Relaxed structures from a DFT study of one CO molecule in amorphous SiOCN with 11% H (modelled as Si40O40N18C10H14)

They can include metastable forms, forms that only their symmetry keeps from distorting, and reference structures, such as a clean host or a free molecule. Many lattices were held, and may come from another functional. Learned potentials proposed many of the starting structures, and made any amorphous part.

A cell of the film with one added CO (11 C, 14 H, 18 N, 41 O and 40 Si atoms), relaxed in r2SCAN+rVV10:
124
Lattice="11.8071 -0.0246 -0.1788 -0.0242 11.4162 0.0065 -0.1796 0.0069 11.4107" pbc="T T T"
O 10.58 7.38 -0.139
O 5.901 7.719 -0.058
Si 10.052 10.131 -0.1
Si 5.219 6.206 -0.034
C 0.744 0.797 0.052
C 2.254 3.482 0.051
Si 7.715 4.769 0.347
Si 9.02 7.56 0.295
C 3.331 6.579 0.356
Si 10.786 3.932 0.472
N 1.549 9.351 0.644
C 4.287 9.603 0.645
H 3.848 10.594 0.556
O 4.037 1.293 0.768
Si 1.287 2.334 1.107
N 6.116 5.098 1.059
Si 2.963 8.415 1.132
Si 2.648 5.109 1.326
H 5.145 9.641 1.327
C 9.197 4.329 1.384
N 10.856 10.021 1.417
Si 0.698 10.672 1.373
O 11.762 3.08 1.508
H 9.055 3.387 1.931
N 9.18 7.705 1.988
H 9.309 5.126 2.132
Si 3.88 1.661 2.334
O 2.321 2.214 2.399
Si 5.407 4.254 2.422
O 3.869 4.762 2.378
H 0.334 5.392 2.397
H 8.331 7.87 2.527
Si 10.473 8.734 2.501
O 5.159 2.625 2.567
C 1.377 5.529 2.672
O 2.715 8.09 2.705
O 1.282 11.096 2.842
O 0.028 7.932 2.896
Si 1.442 7.266 3.306
O 3.812 0.438 3.392
H 1.594 4.8 3.464
H 8.427 1.821 3.602
C 6.781 9.912 3.578
O 6.909 11.03 3.732
N 6.378 4.449 3.794
O 9.916 9.258 3.939
H 6.687 5.397 4.007
Si 2.354 0.053 4.076
H 9.299 3.28 4.077
C 8.621 2.497 4.447
H 1.685 2.312 4.582
O 10.356 0.274 4.88
O 1.56 7.563 4.91
O 2.567 10.08 4.902
Si 7.057 3.371 4.976
C 1.699 1.403 5.197
Si 10.442 10.107 5.199
H 0.639 1.153 5.331
Si 1.598 9.02 5.639
Si 9.55 1.471 5.669
O 6.023 2.319 5.686
H 8.86 7.582 5.736
O 0.136 9.696 5.707
O 7.512 4.426 6.093
H 0.737 6.337 6.168
N 8.093 7.103 6.198
O 9.489 9.76 6.466
O 10.685 2.245 6.557
O 9.965 5.06 6.625
O 8.492 0.723 6.665
Si 8.419 5.516 6.806
Si 2.337 1.941 6.883
N 0.76 5.683 6.942
N 6.817 9.77 6.941
O 3.899 1.569 7.027
O 2.381 3.565 7.058
O 5.592 7.349 7.132
O 2.066 8.712 7.131
Si 5.452 1.966 7.166
Si 7.047 8.065 7.166
Si 8.318 10.624 7.206
O 3.579 5.899 7.255
Si 2.216 5.087 7.581
Si 11.214 5.169 7.656
O 4.059 10.293 7.758
O 6.07 0.647 7.881
Si 11.512 2.137 7.959
Si 5.637 10.51 8.05
N 1.218 1.329 8.108
O 5.822 3.203 8.142
Si 4.601 6.699 8.252
O 7.998 5.379 8.362
Si 2.873 9.349 8.368
N -0.031 3.761 8.726
O 10.682 6.246 8.778
N 7.58 7.917 8.818
O 8.479 10.512 8.819
O 10.666 1.175 8.959
N 2.101 5.308 9.306
C 3.694 7.992 9.288
N 1.77 10.219 9.399
Si 7.315 6.37 9.451
Si 1.636 0.511 9.631
Si 5.846 3.904 9.593
C 5.526 5.721 9.573
Si 7.623 9.397 9.671
N 5.958 9.917 9.656
O 3.088 1.229 9.834
Si 0.998 4.26 10.121
Si 2.437 6.83 10.075
N 0.883 7.581 10.101
Si 11.312 6.571 10.239
O 11.052 9.8 10.189
Si 0.773 9.244 10.445
O 4.73 3.163 10.493
O 7.221 3.744 10.507
Si 4.867 8.896 10.537
Si 10.64 1.257 10.581
O 10.167 2.779 10.842
Si 3.47 2.327 10.959
N 8.002 6.265 11.016
O 9.48 0.277 11.124
N 8.475 9.158 11.122
N -0.171 5.082 11.17

A cell of the film with one added CO (11 C, 14 H, 18 N, 41 O and 40 Si atoms), relaxed in r2SCAN+rVV10:
124
Lattice="11.8071 -0.0246 -0.1788 -0.0242 11.4162 0.0065 -0.1796 0.0069 11.4107" pbc="T T T"
O 10.579 7.379 -0.136
O 5.899 7.721 -0.055
Si 10.052 10.131 -0.103
Si 5.215 6.208 -0.034
C 0.742 0.798 0.052
C 2.252 3.483 0.052
Si 7.711 4.77 0.346
Si 9.018 7.561 0.295
C 3.327 6.579 0.356
Si 10.782 3.933 0.471
N 1.542 9.351 0.645
H 3.848 10.594 0.57
C 4.281 9.599 0.651
O 4.037 1.296 0.772
Si 1.284 2.335 1.107
N 6.113 5.1 1.059
Si 2.955 8.413 1.133
Si 2.645 5.111 1.328
H 5.131 9.622 1.344
C 9.192 4.328 1.382
N 10.85 10.025 1.418
Si 0.694 10.674 1.375
O 11.758 3.08 1.508
O 7.29 0.353 1.907
H 9.048 3.383 1.925
N 9.172 7.709 1.988
H 9.303 5.122 2.134
Si 3.875 1.665 2.337
C 7.28 10.689 2.263
O 2.316 2.216 2.4
Si 5.404 4.258 2.424
O 3.867 4.771 2.38
H 0.329 5.389 2.398
H 8.319 7.916 2.506
Si 10.467 8.735 2.502
O 5.149 2.633 2.576
C 1.373 5.527 2.674
O 2.707 8.088 2.706
O 1.281 11.097 2.841
O 0.02 7.928 2.89
Si 1.433 7.265 3.307
O 3.811 0.441 3.394
H 1.591 4.798 3.466
H 8.44 1.842 3.601
N 6.38 4.453 3.793
O 9.919 9.257 3.943
H 6.695 5.4 4.001
Si 2.353 0.052 4.076
H 9.306 3.294 4.092
C 8.627 2.509 4.454
H 1.669 2.308 4.583
O 10.35 0.276 4.879
O 1.548 7.566 4.911
O 2.564 10.078 4.9
Si 7.059 3.379 4.978
C 1.695 1.4 5.199
Si 10.439 10.109 5.202
H 0.638 1.141 5.34
Si 1.594 9.022 5.64
Si 9.552 1.475 5.673
O 6.031 2.321 5.686
H 8.85 7.59 5.724
O 0.134 9.703 5.714
O 7.508 4.437 6.093
H 0.734 6.338 6.168
N 8.09 7.111 6.2
O 9.488 9.765 6.47
O 10.69 2.247 6.559
O 9.963 5.064 6.625
O 8.492 0.729 6.668
Si 8.417 5.525 6.806
Si 2.337 1.943 6.882
N 0.758 5.685 6.943
N 6.813 9.779 6.944
O 3.9 1.574 7.02
O 2.379 3.568 7.057
O 5.588 7.355 7.133
O 2.069 8.713 7.13
Si 5.452 1.971 7.166
Si 7.042 8.073 7.166
Si 8.314 10.629 7.207
O 3.576 5.902 7.256
Si 2.214 5.088 7.582
Si 11.212 5.171 7.657
O 4.057 10.3 7.764
O 6.067 0.655 7.889
Si 11.514 2.139 7.961
N 1.221 1.332 8.111
O 5.817 3.213 8.138
Si 5.635 10.518 8.054
Si 4.599 6.703 8.252
O 7.996 5.386 8.362
Si 2.872 9.352 8.369
N -0.032 3.763 8.727
O 10.68 6.247 8.78
N 7.575 7.922 8.818
O 8.476 10.517 8.821
O 10.667 1.176 8.959
N 2.1 5.309 9.307
C 3.692 7.995 9.29
N 1.768 10.22 9.4
Si 7.311 6.375 9.451
Si 1.636 0.512 9.633
Si 5.843 3.908 9.592
C 5.523 5.725 9.573
Si 7.62 9.401 9.67
N 5.956 9.922 9.662
O 3.089 1.227 9.838
Si 0.997 4.262 10.123
Si 2.435 6.831 10.075
N 0.88 7.582 10.101
Si 11.31 6.571 10.241
O 11.05 9.799 10.187
Si 0.771 9.244 10.444
O 4.727 3.166 10.491
O 7.218 3.747 10.504
Si 4.864 8.899 10.541
Si 10.639 1.258 10.581
O 10.165 2.779 10.84
Si 3.469 2.328 10.96
N 7.998 6.268 11.016
O 9.479 0.277 11.121
N 8.475 9.159 11.119
N -0.173 5.083 11.171

A cell of the film with one added CO (11 C, 14 H, 18 N, 41 O and 40 Si atoms), relaxed in r2SCAN+rVV10:
124
Lattice="11.8071 -0.0246 -0.1788 -0.0242 11.4162 0.0065 -0.1796 0.0069 11.4107" pbc="T T T"
O 10.58 7.385 -0.143
O 5.901 7.719 -0.055
Si 10.058 10.126 -0.107
Si 5.217 6.208 -0.033
C 0.747 0.802 0.052
C 2.249 3.489 0.056
C 6.986 0.874 0.345
Si 9.02 7.562 0.293
Si 7.71 4.775 0.355
C 3.33 6.583 0.354
Si 10.778 3.934 0.469
N 1.551 9.355 0.644
C 4.293 9.607 0.646
H 3.852 10.598 0.556
O 4.019 1.303 0.782
Si 1.28 2.341 1.11
N 6.112 5.105 1.067
Si 2.966 8.42 1.133
Si 2.645 5.119 1.329
H 5.148 9.649 1.333
O 7.304 0.907 1.438
C 9.191 4.326 1.386
N 10.856 10.023 1.413
Si 0.698 10.674 1.374
O 11.753 3.083 1.507
H 9.048 3.38 1.925
N 9.186 7.704 1.986
H 9.308 5.117 2.14
Si 3.861 1.673 2.348
O 2.303 2.225 2.409
Si 5.398 4.268 2.433
O 3.863 4.789 2.389
H 0.324 5.413 2.377
H 8.342 7.847 2.537
Si 10.471 8.742 2.504
O 5.13 2.645 2.583
C 1.366 5.538 2.665
O 2.716 8.092 2.705
O 1.279 11.098 2.843
O 0.03 7.948 2.908
Si 1.442 7.271 3.307
O 3.802 0.449 3.402
H 1.568 4.803 3.455
H 8.401 1.787 3.62
N 6.38 4.451 3.799
O 9.905 9.266 3.936
H 9.29 3.248 4.047
H 6.703 5.395 4.011
Si 2.347 0.051 4.082
C 8.613 2.48 4.447
H 1.658 2.304 4.586
O 10.365 0.274 4.89
O 1.569 7.557 4.912
O 2.561 10.078 4.904
Si 7.058 3.368 4.979
C 1.689 1.397 5.205
Si 10.439 10.104 5.201
H 0.634 1.137 5.351
Si 1.597 9.014 5.641
Si 9.553 1.47 5.673
O 6.023 2.32 5.692
O 0.13 9.68 5.703
H 8.871 7.581 5.754
O 7.516 4.422 6.095
H 0.741 6.332 6.162
N 8.093 7.099 6.194
O 9.491 9.756 6.47
O 10.687 2.251 6.557
O 9.968 5.062 6.624
O 8.497 0.722 6.67
Si 8.42 5.514 6.807
Si 2.338 1.942 6.883
N 0.762 5.684 6.942
N 6.819 9.769 6.938
O 3.898 1.567 7.026
O 2.383 3.566 7.058
O 5.595 7.347 7.135
O 2.064 8.71 7.134
Si 5.451 1.962 7.172
Si 7.05 8.064 7.164
Si 8.318 10.622 7.206
O 3.581 5.898 7.257
Si 2.218 5.087 7.582
Si 11.216 5.172 7.655
O 4.059 10.292 7.753
O 6.069 0.643 7.883
Si 11.515 2.141 7.957
Si 5.638 10.506 8.044
N 1.222 1.333 8.112
O 5.816 3.198 8.152
Si 4.603 6.699 8.254
O 8 5.373 8.364
Si 2.874 9.35 8.367
N -0.031 3.764 8.726
O 10.683 6.251 8.775
N 7.591 7.913 8.814
O 8.479 10.512 8.82
O 10.669 1.178 8.955
N 2.101 5.309 9.307
C 3.693 7.992 9.288
N 1.776 10.223 9.401
Si 7.318 6.368 9.45
Si 1.642 0.515 9.633
Si 5.843 3.904 9.6
C 5.527 5.723 9.575
N 5.957 9.898 9.644
Si 7.624 9.394 9.666
O 3.092 1.235 9.84
Si 0.996 4.264 10.123
Si 2.437 6.831 10.074
N 0.884 7.583 10.102
Si 11.311 6.574 10.237
O 11.057 9.797 10.183
Si 0.778 9.245 10.444
O 4.723 3.178 10.509
O 7.217 3.748 10.515
Si 4.867 8.894 10.536
Si 10.648 1.26 10.576
O 10.16 2.777 10.841
Si 3.464 2.334 10.966
N 8.001 6.267 11.018
O 9.495 0.272 11.112
N 8.475 9.16 11.12
N -0.178 5.084 11.167

A cell of the film with one added CO (11 C, 14 H, 18 N, 41 O and 40 Si atoms), relaxed in r2SCAN+rVV10:
124
Lattice="11.8071 -0.0246 -0.1788 -0.0242 11.4162 0.0065 -0.1796 0.0069 11.4107" pbc="T T T"
O 5.9 7.721 -0.05
Si 10.053 10.145 -0.086
C 0.747 0.812 0.042
C 2.293 3.506 0.001
Si 5.219 6.211 -0.031
C 3.328 6.59 0.341
Si 9.038 7.567 0.296
Si 10.784 3.986 0.385
Si 7.72 4.785 0.374
H 3.848 10.601 0.548
N 1.549 9.36 0.645
C 4.288 9.611 0.645
O 4.026 1.298 0.765
Si 1.325 2.359 1.04
N 6.115 5.109 1.077
Si 2.965 8.425 1.129
Si 2.643 5.126 1.305
H 5.145 9.657 1.329
C 9.227 4.347 1.375
N 10.862 10.028 1.426
Si 0.703 10.682 1.387
O 0.033 3.222 1.541
H 9.112 3.389 1.901
N 9.221 7.693 1.988
H 9.363 5.128 2.135
Si 3.868 1.671 2.328
H 0.317 5.465 2.321
O 2.305 2.226 2.376
Si 5.386 4.269 2.433
O 3.85 4.777 2.37
H 8.377 7.801 2.548
Si 10.483 8.749 2.519
O 5.143 2.64 2.564
C 1.356 5.552 2.632
O 2.729 8.09 2.702
O 0.048 7.969 2.922
O 1.314 11.081 2.853
C 11.051 1.77 3.027
Si 1.454 7.273 3.305
O 3.824 0.45 3.387
H 1.516 4.793 3.41
H 8.288 1.778 3.675
O 11.296 2.579 3.794
N 6.322 4.464 3.831
O 9.906 9.26 3.955
Si 2.391 0.024 4.09
H 9.136 3.259 4.097
H 6.621 5.412 4.06
C 8.501 2.468 4.507
H 1.744 2.268 4.629
O 1.578 7.55 4.913
O 2.597 10.045 4.9
O 10.306 0.257 4.954
Si 6.971 3.38 5.023
C 1.762 1.357 5.239
Si 10.432 10.089 5.23
H 0.705 1.11 5.393
Si 1.605 9.008 5.64
Si 9.495 1.471 5.718
O 5.927 2.336 5.72
O 0.144 9.697 5.693
H 8.901 7.577 5.804
O 7.458 4.439 6.125
H 0.744 6.33 6.127
N 8.102 7.097 6.209
O 9.5 9.732 6.509
O 10.643 2.25 6.58
O 9.948 5.037 6.606
O 8.464 0.709 6.72
Si 8.408 5.506 6.818
Si 2.35 1.935 6.921
N 0.762 5.666 6.892
O 2.39 3.565 7.048
N 6.824 9.761 6.957
O 5.611 7.331 7.137
O 2.059 8.712 7.139
O 3.893 1.564 7.154
Si 5.444 1.96 7.224
O 3.591 5.903 7.237
Si 7.058 8.059 7.18
Si 8.322 10.603 7.237
Si 2.222 5.094 7.549
Si 11.215 5.169 7.615
O 4.068 10.286 7.752
O 6.08 0.638 7.908
Si 11.496 2.143 7.963
N 1.206 1.342 8.125
Si 5.643 10.502 8.059
O 5.873 3.199 8.169
Si 4.608 6.692 8.251
O 8.019 5.376 8.385
Si 2.877 9.353 8.368
N -0.029 3.773 8.701
O 10.696 6.283 8.71
N 7.588 7.916 8.834
O 8.486 10.503 8.848
O 10.656 1.176 8.963
N 2.103 5.336 9.271
C 3.705 7.996 9.281
N 1.777 10.231 9.4
Si 7.323 6.369 9.466
Si 1.635 0.52 9.638
Si 5.879 3.905 9.614
C 5.532 5.718 9.581
Si 7.623 9.393 9.694
N 5.961 9.913 9.666
O 3.092 1.226 9.834
Si 1.013 4.281 10.081
Si 2.44 6.847 10.057
N 0.891 7.609 10.075
Si 11.315 6.605 10.175
O 11.054 9.821 10.198
Si 0.776 9.264 10.445
O 4.781 3.132 10.504
O 7.246 3.759 10.534
Si 4.867 8.897 10.541
Si 10.631 1.271 10.583
O 10.14 2.794 10.813
Si 3.493 2.33 10.942
N 8.001 6.278 11.036
O 9.48 0.29 11.141
N -0.168 5.118 11.095
N 8.477 9.166 11.145
O 10.403 7.398 11.225

A cell of the film with one added CO (11 C, 14 H, 18 N, 41 O and 40 Si atoms), relaxed in r2SCAN+rVV10:
124
Lattice="11.8071 -0.0246 -0.1788 -0.0242 11.4162 0.0065 -0.1796 0.0069 11.4107" pbc="T T T"
O 10.649 7.397 -0.093
Si 10.123 10.145 -0.074
Si 5.282 6.231 0.003
O 5.966 7.743 -0.017
C 0.808 0.822 0.087
C 2.321 3.508 0.092
Si 9.085 7.58 0.329
Si 7.776 4.788 0.381
C 3.395 6.605 0.393
Si 10.845 3.955 0.504
H 3.907 10.618 0.595
N 1.61 9.374 0.682
C 4.349 9.628 0.687
O 4.104 1.329 0.822
Si 1.345 2.36 1.142
N 6.176 5.117 1.095
O 7.434 1.415 1.227
Si 3.027 8.44 1.171
C 7.214 0.311 1.383
C 9.26 4.357 1.417
Si 2.711 5.14 1.367
H 5.206 9.677 1.37
N 10.917 10.046 1.449
Si 0.76 10.696 1.411
O 0.012 3.128 1.72
H 9.118 3.419 1.969
N 9.24 7.732 2.023
H 9.375 5.16 2.159
Si 3.925 1.693 2.387
O 2.366 2.24 2.442
O 3.931 4.811 2.425
H 0.39 5.425 2.418
Si 5.465 4.287 2.467
Si 10.53 8.764 2.539
O 5.188 2.667 2.643
H 8.39 7.901 2.558
C 1.431 5.557 2.704
O 2.773 8.113 2.743
O 0.085 7.963 2.943
O 1.338 11.118 2.881
Si 1.499 7.292 3.344
O 3.865 0.465 3.438
H 1.639 4.825 3.495
H 8.485 1.821 3.655
N 6.456 4.475 3.827
H 6.788 5.418 4.027
O 9.968 9.294 3.972
Si 2.409 0.072 4.118
H 9.365 3.28 4.093
C 8.687 2.51 4.487
H 1.724 2.327 4.622
O 10.43 0.298 4.928
O 1.625 7.579 4.95
O 2.621 10.099 4.941
Si 7.128 3.396 5.012
C 1.753 1.42 5.241
Si 10.501 10.128 5.239
H 0.697 1.162 5.387
Si 9.621 1.495 5.714
O 6.094 2.345 5.722
Si 1.658 9.036 5.679
O 0.191 9.702 5.747
H 8.92 7.613 5.77
O 7.587 4.451 6.126
H 0.802 6.356 6.201
N 8.154 7.131 6.232
O 9.55 9.783 6.506
O 10.755 2.277 6.596
O 8.561 0.75 6.709
O 10.033 5.093 6.662
Si 8.485 5.546 6.841
Si 2.403 1.966 6.919
N 0.826 5.711 6.983
N 6.878 9.8 6.979
O 3.965 1.595 7.056
O 2.446 3.59 7.092
Si 5.517 1.993 7.202
O 5.653 7.376 7.166
Si 7.106 8.093 7.2
O 2.133 8.734 7.17
Si 8.38 10.649 7.244
O 3.644 5.924 7.292
Si 2.282 5.111 7.618
Si 11.28 5.197 7.696
O 4.124 10.323 7.799
O 6.133 0.678 7.926
Si 11.583 2.166 7.997
Si 5.702 10.54 8.09
N 1.289 1.357 8.151
O 5.879 3.236 8.173
Si 4.665 6.726 8.288
O 8.06 5.407 8.395
Si 2.94 9.375 8.406
N 0.036 3.788 8.765
O 10.746 6.272 8.819
N 7.638 7.942 8.851
O 8.543 10.537 8.857
O 10.735 1.2 8.991
N 2.17 5.331 9.344
C 3.761 8.019 9.326
N 1.837 10.244 9.437
Si 7.377 6.394 9.487
Si 5.908 3.931 9.627
C 5.586 5.748 9.61
Si 1.704 0.536 9.672
Si 7.687 9.419 9.705
N 6.024 9.946 9.699
O 3.157 1.248 9.884
Si 2.505 6.854 10.111
N 0.95 7.603 10.139
Si 1.067 4.286 10.16
O 11.121 9.816 10.218
Si 11.378 6.594 10.279
O 4.8 3.181 10.531
O 7.286 3.774 10.532
Si 0.842 9.266 10.48
Si 10.707 1.28 10.613
Si 4.932 8.924 10.58
O 10.225 2.798 10.877
Si 3.536 2.353 11.003
O 9.552 0.29 11.144
N 8.064 6.288 11.052
N 8.548 9.173 11.147
N -0.106 5.103 11.205

A cell of the film with one added CO (11 C, 14 H, 18 N, 41 O and 40 Si atoms), relaxed in r2SCAN+rVV10:
124
Lattice="11.2097 -0.1051 0.1623 -0.1026 11.5566 -0.0833 0.1609 -0.0828 11.475" pbc="T T T"
H 6.247 1.807 0.175
Si 4.415 4.35 0.151
Si 5.14 7.059 0.182
C 6.14 0.726 0.362
Si 0.531 9.825 0.443
O 11.198 1.15 0.506
O 10.263 9.05 0.451
Si 3.44 9.264 0.484
Si 8.215 7.201 0.6
N 1.827 8.711 0.618
C 6.681 6.158 0.738
Si 7.911 0.321 0.947
Si 4.333 0.571 0.954
H 0.295 3.718 1.038
O 4.486 8.192 1.128
O 8.798 1.67 1.307
O 3.82 10.617 1.325
H 1.668 8.143 1.453
Si 10.386 1.673 1.782
N 0.029 3.242 1.897
N 4.837 4.242 1.894
O 0.498 10.408 1.994
O 8.851 7.192 2.06
O 4.057 1.685 2.17
O 7.772 10.929 2.197
Si 6.14 5.345 2.289
N 7.612 4.632 2.842
Si 4.484 3.013 3.104
Si 8.742 5.942 3.079
N 10.48 0.729 3.201
O 10.153 5.237 3.181
O 5.786 6.469 3.447
Si 11.176 4.033 3.477
Si 10.867 10.696 3.482
O 6.864 8.905 3.568
Si 7.892 10.16 3.615
O 5.938 2.784 3.839
O 8.391 2.066 3.943
O 1.139 5.058 3.938
H 0.773 7.963 3.898
N 9.537 9.618 3.877
Si 7.437 3.373 4.005
Si 6.672 7.503 4.366
C 3.568 9.849 4.443
Si 9.851 1.625 4.492
H 2.363 2.998 4.526
O 10.752 2.969 4.638
C 8.418 6.861 4.582
C 3.401 3.295 4.733
O 0.557 10.919 4.73
O 3.912 10.889 4.748
C 0.268 7.715 4.843
Si 9.672 8.216 4.937
O 7.411 11.034 4.928
H 3.803 2.433 5.3
Si 0.597 5.92 5.267
N 7.879 4.052 5.508
H 0.749 8.355 5.597
O 5.875 7.808 5.74
Si 8.696 5.551 5.788
N 9.789 0.626 5.874
O 4.103 5.969 6.011
Si 3.178 4.628 6.18
N 10.358 5.251 6.192
Si 8.196 0.198 6.307
O 1.736 5.429 6.317
Si 11.282 -0.108 6.38
O 9.161 8.662 6.436
O 7.397 1.581 6.65
O 0.817 1.294 6.836
Si 4.837 7.182 6.814
Si 7.766 3.143 6.955
O 7.936 6.124 7.069
O 0.046 10.434 7.32
O 8.245 10.813 7.536
O 3.331 3.846 7.643
O 4.111 8.437 7.551
H 3.263 11.331 7.593
Si 10.501 4.484 7.726
H 1.576 7.639 7.819
Si 8.618 9.246 7.841
N 9.189 3.386 7.909
N 6.56 3.881 7.935
O 0.556 3.653 7.977
O 5.5 6.361 8.024
Si 6.88 5.559 8.138
Si 0.609 2.055 8.277
O 7.178 8.726 8.445
N 3.147 10.868 8.487
C 1.634 8.312 8.68
Si 0.287 9.567 8.74
O 10.552 5.716 8.821
Si 3.271 9.185 8.754
O 4.766 2.111 9.006
Si 3.314 2.913 9.01
N 2.068 1.716 9.074
C 9.794 8.7 9.198
Si 6.158 2.882 9.27
O 7.508 1.93 9.436
N 10.416 1.539 9.461
Si 9.016 2.615 9.471
C 7.749 6.184 9.576
Si 9.538 6.728 9.571
H 1.49 7.694 9.579
Si 2.49 0.214 9.843
Si 7.032 7.86 9.804
O 5.507 7.711 10.233
C 0.765 10.756 10.21
O 3.718 9.381 10.344
N 5.999 3.9 10.646
Si 10.678 0.338 10.698
H 6.265 0.213 10.821
C 3.095 3.6 10.76
N 8.809 3.778 10.762
H 2.398 4.449 10.767
Si 7.417 4.879 10.869
Si 9.261 9.424 10.853
O 3.443 0.658 11.139
H 9.661 4.259 11.051
N 9.054 11.12 11.072
O 9.685 6.512 11.212
N 7.857 8.528 11.229
H 2.597 2.763 11.251
O 4.182 5.846 11.458

A cell of the film with one added CO (11 C, 14 H, 18 N, 41 O and 40 Si atoms), relaxed in r2SCAN+rVV10:
124
Lattice="11.2097 -0.1051 0.1623 -0.1026 11.5566 -0.0833 0.1609 -0.0828 11.475" pbc="T T T"
Si 4.425 4.344 0.142
H 6.271 1.825 0.17
Si 5.138 7.056 0.175
C 6.152 0.745 0.35
O 10.282 9.043 0.438
Si 0.535 9.854 0.441
O 11.198 1.148 0.514
Si 3.467 9.284 0.479
Si 8.212 7.201 0.605
C 6.679 6.16 0.736
N 1.85 8.769 0.662
Si 7.913 0.323 0.943
Si 4.351 0.583 0.945
H 0.321 3.694 1.066
O 0.901 5.955 1.064
O 4.484 8.185 1.124
O 8.797 1.672 1.305
O 3.88 10.623 1.317
H 1.711 8.308 1.564
Si 10.381 1.667 1.79
N 0.024 3.228 1.917
N 4.834 4.247 1.887
O 0.482 10.42 1.995
O 8.879 7.166 2.052
O 4.063 1.692 2.161
O 7.767 10.931 2.192
Si 6.134 5.349 2.286
N 7.601 4.633 2.839
Si 4.484 3.019 3.098
Si 8.737 5.933 3.087
N 10.463 0.723 3.206
O 10.122 5.197 3.257
O 5.778 6.473 3.443
Si 11.181 4.016 3.498
Si 10.857 10.697 3.489
O 6.864 8.903 3.557
Si 7.885 10.161 3.611
O 5.936 2.786 3.835
H 0.73 7.92 3.848
O 8.395 2.076 3.942
N 9.529 9.617 3.876
Si 7.434 3.377 4.003
O 1.142 5.047 3.95
Si 6.667 7.507 4.362
Si 9.848 1.623 4.499
H 2.366 2.993 4.524
C 8.408 6.865 4.581
O 10.77 2.948 4.662
C 3.402 3.297 4.727
O 0.551 10.919 4.734
C 0.261 7.707 4.82
Si 9.665 8.215 4.934
O 7.405 11.037 4.923
H 3.812 2.441 5.296
Si 0.596 5.918 5.268
N 7.877 4.055 5.506
H 0.769 8.371 5.537
O 5.869 7.811 5.736
Si 8.696 5.554 5.785
N 9.781 0.622 5.878
O 4.104 5.968 6.005
Si 3.177 4.629 6.176
N 10.357 5.253 6.195
Si 8.188 0.196 6.305
O 1.738 5.436 6.322
Si 11.276 -0.103 6.38
O 9.165 8.663 6.437
O 7.393 1.583 6.645
O 0.813 1.302 6.831
Si 4.838 7.18 6.811
Si 7.77 3.144 6.952
O 7.938 6.127 7.068
O 0.037 10.447 7.326
O 4.113 8.432 7.549
O 8.233 10.812 7.534
O 3.339 3.837 7.633
H 3.245 11.327 7.587
Si 10.503 4.486 7.726
H 1.569 7.679 7.767
Si 8.615 9.248 7.839
N 9.195 3.383 7.904
N 6.567 3.882 7.935
O 0.561 3.658 7.983
O 5.498 6.357 8.021
Si 6.88 5.56 8.135
Si 0.615 2.059 8.275
O 7.177 8.727 8.446
N 3.158 10.869 8.486
C 1.628 8.323 8.65
Si 3.267 9.183 8.743
Si 0.284 9.572 8.737
O 10.546 5.719 8.816
O 4.786 2.097 8.988
Si 3.332 2.897 8.995
N 2.077 1.711 9.063
C 9.792 8.702 9.195
Si 6.17 2.878 9.266
O 7.52 1.928 9.432
N 10.425 1.543 9.463
Si 9.024 2.617 9.468
H 1.482 7.668 9.521
C 7.746 6.187 9.573
Si 9.534 6.732 9.561
Si 2.495 0.212 9.838
Si 7.035 7.863 9.806
O 5.509 7.717 10.232
C 0.768 10.762 10.207
O 3.708 9.367 10.336
N 6.011 3.896 10.643
Si 10.682 0.343 10.699
C 3.123 3.577 10.742
H 2.426 4.421 10.715
H 6.277 0.234 10.808
N 8.817 3.78 10.759
Si 7.425 4.881 10.866
Si 9.268 9.422 10.853
H 9.671 4.257 11.049
O 3.447 0.65 11.137
N 9.062 11.118 11.073
H 2.613 2.75 11.238
O 9.67 6.514 11.203
N 7.861 8.532 11.235
O 4.185 5.839 11.44
C 1.138 6.161 11.438
